Relaxed crystal structures

ZnBeSn2N4 (I-4), relaxed in r2SCAN:
{"group": "I-4", "cell": {"a": 4.57, "c": 9.333}, "sites": [["Zn", "2a", 0, 0, 0], ["Be", "2c", 0, 0.5, 0.25], ["Sn", "2b", 0, 0, 0.5], ["Sn", "2d", 0, 0.5, 0.75], ["N", "8g", 0.2776, 0.2269, 0.6347]]}

BeSnN2 (I-42d), relaxed in r2SCAN:
{"group": "I-42d", "cell": {"a": 4.433, "c": 8.963}, "sites": [["Be", "4a", 0, 0, 0], ["Sn", "4b", 0, 0, 0.5], ["N", "8d", 0.1978, 0.25, 0.125]]}
